Relaxed structures from a DFT study of the aqueous equilibrium [VO(OH)(H2O)4]²⁺ ⇌ [VO2(H2O)4]⁺ + H⁺

They can include metastable forms and fragments. Learned potentials proposed many of the starting structures.

A dissolved species (9 H, 6 O and 1 V atoms, charge +2, singlet), relaxed in B3LYP-D4 in a continuum of water:
16
pbc="F F F"
V -0.196 0.543 -0.508
O 0.679 0.247 -1.984
O 0.886 -1.208 0.405
O -1.562 -0.857 -1.029
O -1.002 1.828 -0.851
O -1.114 0.297 1.31
O 1.258 1.539 0.45
H 1.255 -0.543 -2.043
H 1.855 -1.23 0.324
H 0.58 -2.083 0.113
H -2.15 -1.179 -0.321
H -1.247 -1.631 -1.529
H -1.459 1.085 1.767
H -0.665 -0.264 1.968
H 1.015 2.382 0.876
H 1.867 1.073 1.052

A dissolved species (9 H, 6 O and 1 V atoms, charge +2, singlet), relaxed in B3LYP-D4 in a continuum of water:
16
pbc="F F F"
V 0.646 0.239 0.351
O -0.517 1.826 0.818
O -1.343 -0.778 0.026
O 0.109 0.78 -1.553
O 0.596 -0.315 2
O 1.354 -1.469 -0.431
O 2.014 0.974 0.276
H -1.257 1.68 1.437
H -0.856 2.355 0.073
H -2.109 -0.361 0.453
H -1.411 -1.726 0.232
H 0.81 0.939 -2.209
H -0.594 0.255 -1.978
H -0.196 -0.798 2.313
H 2.004 -1.397 -1.154
H 0.75 -2.201 -0.654

A dissolved species (9 H, 6 O and 1 V atoms, charge +2, singlet), relaxed in B3LYP-D4 in a continuum of water:
16
pbc="F F F"
V 0.302 -0.1 0.738
O -1.479 0.705 1.265
O 0.537 1.543 -0.428
O -0.84 -0.704 -1.092
O -0.154 -1.643 1.403
O 1.838 -0.913 -0.292
O 1.156 0.529 1.875
H 1.073 2.313 -0.174
H -2.281 0.185 1.071
H -1.653 1.624 0.989
H -0.367 -0.747 -1.94
H -0.711 -2.227 0.849
H 1.652 -1.676 -0.87
H 2.416 -0.305 -0.789
H 0.19 1.664 -1.328
H -1.678 -0.247 -1.277

A dissolved species (9 H, 6 O and 1 V atoms, charge +2, singlet), relaxed in B3LYP-D4 in a continuum of water:
16
pbc="F F F"
V -0.149 0.112 0.731
O -1.838 -0.156 1.055
O 1.755 0.218 -0.142
O 0.329 0.654 2.108
O 0.413 -1.788 1.004
O -0.313 1.941 -0.085
O -0.576 -0.544 -1.343
H -2.456 -0.516 0.389
H 1.964 1.054 -0.596
H 2.035 -0.501 -0.736
H 1.207 -1.966 1.542
H 0.43 -2.385 0.233
H -0.502 2.687 0.512
H -0.873 2.038 -0.877
H -1.467 -0.512 -1.73
H 0.041 -0.336 -2.064

A dissolved species (9 H, 6 O and 1 V atoms, charge +2, singlet), relaxed in B3LYP-D4 in a continuum of water:
16
pbc="F F F"
V 0.334 -0.116 0.722
O -1.441 0.703 1.244
O 0.578 1.53 -0.463
O -0.806 -0.729 -1.111
O -0.142 -1.649 1.392
O 1.868 -0.923 -0.31
O 1.196 0.51 1.855
H 0.86 2.376 -0.071
H -2.247 0.184 1.07
H -1.62 1.622 0.974
H -0.341 -0.752 -1.964
H -0.724 -2.219 0.848
H 1.681 -1.663 -0.916
H 2.469 -0.311 -0.774
H -0.011 1.72 -1.214
H -1.654 -0.285 -1.281

A dissolved species with 12 outer waters (33 H, 18 O and 1 V atoms, charge +2, singlet), relaxed in B3LYP-D4 in a continuum of water:
52
pbc="F F F"
V 0.222 0.029 1.432
O -1.704 0.355 1.837
O 0.021 1.463 0.049
O -0.751 -1.115 -0.364
O 0.192 -1.503 2.267
O 1.897 -0.48 0.515
O 0.813 1.011 2.504
H 0.317 2.4 0.301
H -2.302 -0.456 1.778
H -2.164 1.083 1.317
H -0.226 -1.21 -1.191
H -0.064 -2.354 1.796
H 1.981 -1.416 0.139
H 2.39 0.165 -0.079
H 0.228 1.307 -0.914
H -1.643 -0.792 -0.64
O 0.787 3.832 0.749
H 0.518 4.506 0.107
H 1.778 3.788 0.688
O 0.852 -1.613 -2.584
H 1.407 -2.171 -1.988
H 0.457 -2.212 -3.234
O -3.074 2.089 0.408
H -3.852 2.47 0.892
H -2.575 2.839 0.049
O 0.829 1.102 -2.461
H 0.447 1.57 -3.219
H 0.814 0.139 -2.676
O 4.36 -4.263 -0.095
H 4.822 -4.489 -0.918
H 5.015 -3.771 0.426
O 3.144 1.216 -1.063
H 2.429 1.313 -1.737
H 3.909 0.847 -1.53
O -0.41 -3.559 0.723
H -0.817 -2.868 0.15
H -1.092 -4.225 0.899
O 3.451 3.415 0.573
H 3.974 4.104 0.138
H 3.433 2.66 -0.062
O -3.355 -1.658 1.492
H -2.859 -2.489 1.423
H -3.522 -1.384 0.563
O -3.294 -0.3 -0.924
H -3.333 0.632 -0.604
H -3.698 -0.312 -1.804
O 2.049 -2.879 -0.483
H 1.33 -3.392 -0.062
H 2.891 -3.383 -0.345
O -5.234 2.962 1.787
H -5.006 3.368 2.639
H -5.78 3.628 1.339

A dissolved species with 12 outer waters (33 H, 18 O and 1 V atoms, charge +2, singlet), relaxed in B3LYP-D4 in a continuum of water:
52
pbc="F F F"
V -0.021 0.128 1.745
O -1.746 1.079 1.441
O 0.626 1.434 0.329
O -0.686 -0.996 -0.127
O -0.868 -1.112 2.636
O 1.63 -0.895 1.431
O 0.584 1.001 2.906
H 1.393 2.022 0.591
H -2.606 0.545 1.483
H -1.827 1.742 0.7
H 0.039 -1.529 -0.535
H -1.459 -1.773 2.166
H 1.696 -1.474 0.6
H 2.503 -0.378 1.535
H 0.727 1.219 -0.641
H -1.104 -0.461 -0.855
O 1.581 -2.306 -0.734
H 1.75 -3.279 -0.703
H 2.063 -1.928 -1.514
O -2.48 -2.59 1.121
H -2.496 -3.557 1.057
H -1.907 -2.254 0.394
O 2.677 2.896 1.129
H 3.032 3.605 0.573
H 2.408 3.307 1.991
O 0.875 1.013 -2.299
H -0.082 0.807 -2.453
H 1.04 1.856 -2.749
O 2.713 -0.964 -2.791
H 2.576 -1.356 -3.667
H 2.052 -0.233 -2.725
O -1.746 0.49 -2.093
H -2.058 1.321 -1.677
H -2.475 0.147 -2.664
O -3.944 -0.31 1.589
H -4.573 -0.088 0.885
H -3.641 -1.224 1.391
O 3.802 0.471 1.715
H 3.537 1.388 1.461
H 4.488 0.211 1.081
O -2.157 2.784 -0.576
H -1.469 3.452 -0.729
H -2.987 3.281 -0.498
O 2.057 -4.995 -0.618
H 2.429 -5.258 0.239
H 1.258 -5.536 -0.713
O -3.781 -0.492 -3.642
H -3.996 -1.414 -3.429
H -3.59 -0.5 -4.594
O 1.781 3.591 3.582
H 1.151 4.327 3.64
H 1.231 2.787 3.612

A dissolved species with 12 outer waters (33 H, 18 O and 1 V atoms, charge +2, singlet), relaxed in B3LYP-D4 in a continuum of water:
52
pbc="F F F"
V -0.153 -0.875 1.653
O -1.829 0.166 2
O 0.625 0.893 1.148
O -0.935 -0.742 -0.46
O -0.949 -2.418 1.681
O 1.419 -1.648 0.684
O 0.467 -0.804 3.098
H 1.435 1.25 1.636
H -2.677 -0.373 1.899
H -1.947 0.978 1.414
H -0.45 -0.467 -1.271
H -1.315 -2.869 0.843
H 1.228 -2.407 0.057
H 1.996 -0.999 0.174
H 0.517 1.358 0.271
H -1.874 -0.508 -0.623
O -1.644 -3.77 -0.427
H -0.765 -3.713 -0.867
H -2.256 -3.307 -1.019
O -3.552 0.112 -0.846
H -3.965 0.228 -1.715
H -3.264 1.007 -0.543
O 0.225 0.092 -2.822
H 0.957 -0.55 -2.988
H -0.383 0.016 -3.572
O 0.203 2.198 -1.103
H 0.778 2.948 -1.318
H 0.279 1.556 -1.849
O 4.898 0.718 1.028
H 5.374 0.004 1.482
H 5.588 1.331 0.725
O 2.963 -0.061 -0.742
H 2.474 0.757 -0.931
H 3.725 0.211 -0.175
O 2.724 1.74 2.429
H 3.539 1.435 1.965
H 2.797 2.706 2.471
O 2.265 -1.719 -2.81
H 2.758 -1.187 -2.144
H 2.887 -1.906 -3.53
O -2.244 2.179 0.332
H -2.541 3.05 0.694
H -1.44 2.345 -0.203
O -3.171 4.521 1.397
H -3.206 5.264 0.774
H -2.63 4.846 2.134
O 1.009 -3.503 -1.166
H 1.526 -4.317 -1.064
H 1.458 -2.987 -1.882
O -4.03 -1.168 1.504
H -4.808 -0.837 1.98
H -4.09 -0.778 0.6

A dissolved species with 12 outer waters (33 H, 18 O and 1 V atoms, charge +2, singlet), relaxed in B3LYP-D4 in a continuum of water:
52
pbc="F F F"
V 0.734 -1.085 1.097
O -0.892 -0.724 2.146
O 0.672 0.89 0.569
O -0.856 -1.028 -0.635
O 0.477 -2.798 1.144
O 1.964 -1.263 -0.447
O 1.798 -0.834 2.229
H 0.92 1.537 1.296
H -1.749 -1.229 1.909
H -1.133 0.218 2.401
H -0.48 -0.864 -1.537
H -0.151 -3.257 0.493
H 1.725 -2.005 -1.097
H 2.157 -0.445 -1.003
H -0.204 1.198 0.216
H -1.47 -0.284 -0.484
O -1.907 1.533 -0.012
H -2.035 2.34 -0.571
H -1.98 1.813 0.926
O 2.405 0.723 -2.105
H 3.282 0.656 -2.565
H 2.35 1.619 -1.739
O -4.241 -0.036 0.044
H -4.479 -0.31 -0.855
H -3.474 0.571 -0.067
O 0.227 -0.621 -3.104
H 0.978 -0.011 -2.918
H -0.281 -0.226 -3.828
O -1.513 1.778 2.714
H -2.022 1.974 3.515
H -0.636 2.219 2.813
O -3.087 -1.944 1.593
H -2.902 -2.736 1.063
H -3.558 -1.319 0.98
O 1.257 -3.047 -2.224
H 0.494 -3.514 -1.829
H 0.848 -2.355 -2.787
O 4.756 0.366 -3.396
H 5.476 0.108 -2.798
H 5.098 1.142 -3.87
O -2.237 3.75 -1.563
H -1.521 3.867 -2.208
H -3.046 3.729 -2.099
O 1.092 2.566 2.568
H 1.453 3.45 2.399
H 1.676 2.14 3.25
O 2.507 1.065 4.309
H 2.455 0.275 3.74
H 3.456 1.246 4.401
O -1.1 -3.728 -0.713
H -1.437 -2.813 -0.831
H -1.866 -4.295 -0.53

A dissolved species with 12 outer waters (33 H, 18 O and 1 V atoms, charge +2, singlet), relaxed in B3LYP-D4 in a continuum of water:
52
pbc="F F F"
V 2.096 -0.427 0.495
O 1.481 0.959 1.78
O 2.148 1.09 -0.824
O -0.311 -0.165 -0.05
O 1.532 -1.731 1.495
O 2.058 -1.544 -1.11
O 3.628 -0.388 0.825
H 2.442 2.006 -0.529
H 0.824 0.605 2.475
H 1.035 1.78 1.402
H -0.599 -0.355 -0.974
H 0.577 -2.059 1.478
H 1.284 -2.191 -1.227
H 2.364 -1.206 -2.018
H 1.517 1.163 -1.594
H -0.587 0.747 0.121
O -0.962 -2.471 1.182
H -1.143 -1.563 0.853
H -1.586 -2.648 1.902
O 0.036 -3.144 -1.39
H 0.238 -4.074 -1.669
H -0.402 -3.19 -0.517
O 0.085 3.059 1.011
H -0.739 2.794 1.499
H -0.173 3.094 0.077
O -3.479 0.465 0.617
H -3.976 0.938 -0.068
H -2.795 -0.024 0.13
O -2.02 2.026 2.367
H -2.608 1.531 1.748
H -2.606 2.569 2.947
O 0.66 -5.641 -2.252
H -0.108 -6.22 -2.382
H 1.229 -6.126 -1.634
O -0.324 0.223 3.473
H -0.647 -0.666 3.255
H -1.028 0.844 3.144
O 2.855 3.446 0.089
H 2.04 3.717 0.549
H 3.014 4.134 -0.575
O 0.702 1.089 -3.051
H -0.032 0.432 -2.996
H 0.344 1.88 -3.48
O 2.792 -0.647 -3.431
H 2.642 -1.29 -4.141
H 2.095 0.039 -3.545
O -1.056 -0.948 -2.583
H -0.755 -1.856 -2.34
H -2.005 -1.011 -2.767
O -3.537 3.575 4.063
H -4.017 4.298 3.628
H -4.223 3.082 4.542

A dissolved species with 12 outer waters (33 H, 18 O and 1 V atoms, charge +2, singlet), relaxed in B3LYP-D4 in a continuum of water:
52
pbc="F F F"
V -1.246 0.158 0.984
O -2.765 1.321 0.4
O -0.134 1.318 -0.3
O -1.632 -0.9 -0.962
O -2.216 -1.069 1.712
O 0.341 -1.027 0.93
O -0.852 1.067 2.212
H 0.135 2.209 0.03
H -3.022 1.269 -0.567
H -2.576 2.3 0.595
H -0.838 -0.997 -1.544
H -2.521 -1.936 1.247
H 0.171 -1.996 0.714
H 1.142 -0.735 0.375
H -0.345 1.407 -1.268
H -2.318 -0.49 -1.526
O 0.779 3.172 3.368
H 0.252 2.364 3.221
H 1.63 2.858 3.71
O -0.605 1.452 -2.939
H -0.129 2.128 -3.446
H -0.125 0.602 -3.082
O -2.176 3.796 0.934
H -2.548 4.424 0.295
H -1.201 3.857 0.824
O -0.082 -3.558 0.354
H 0.366 -4.173 0.994
H 0.264 -3.782 -0.524
O 2.368 -0.402 -0.559
H 3.159 -0.966 -0.378
H 2.644 0.54 -0.424
O 4.537 -1.991 -0.041
H 4.439 -2.482 0.79
H 4.673 -2.677 -0.714
O 3.073 2.202 -0.078
H 3.44 2.665 -0.847
H 2.287 2.727 0.178
O -2.781 -3.36 0.711
H -3.252 -3.331 -0.137
H -1.843 -3.576 0.484
O -3.195 1.021 -2.191
H -3.964 1.275 -2.722
H -2.388 1.329 -2.664
O 0.665 3.683 0.73
H 0.818 3.635 1.711
H 0.951 4.56 0.432
O 0.589 -0.96 -2.555
H 1.335 -0.802 -1.924
H 0.847 -1.711 -3.109
O 1.064 -5.144 2.217
H 2.03 -5.207 2.155
H 0.756 -6.064 2.193
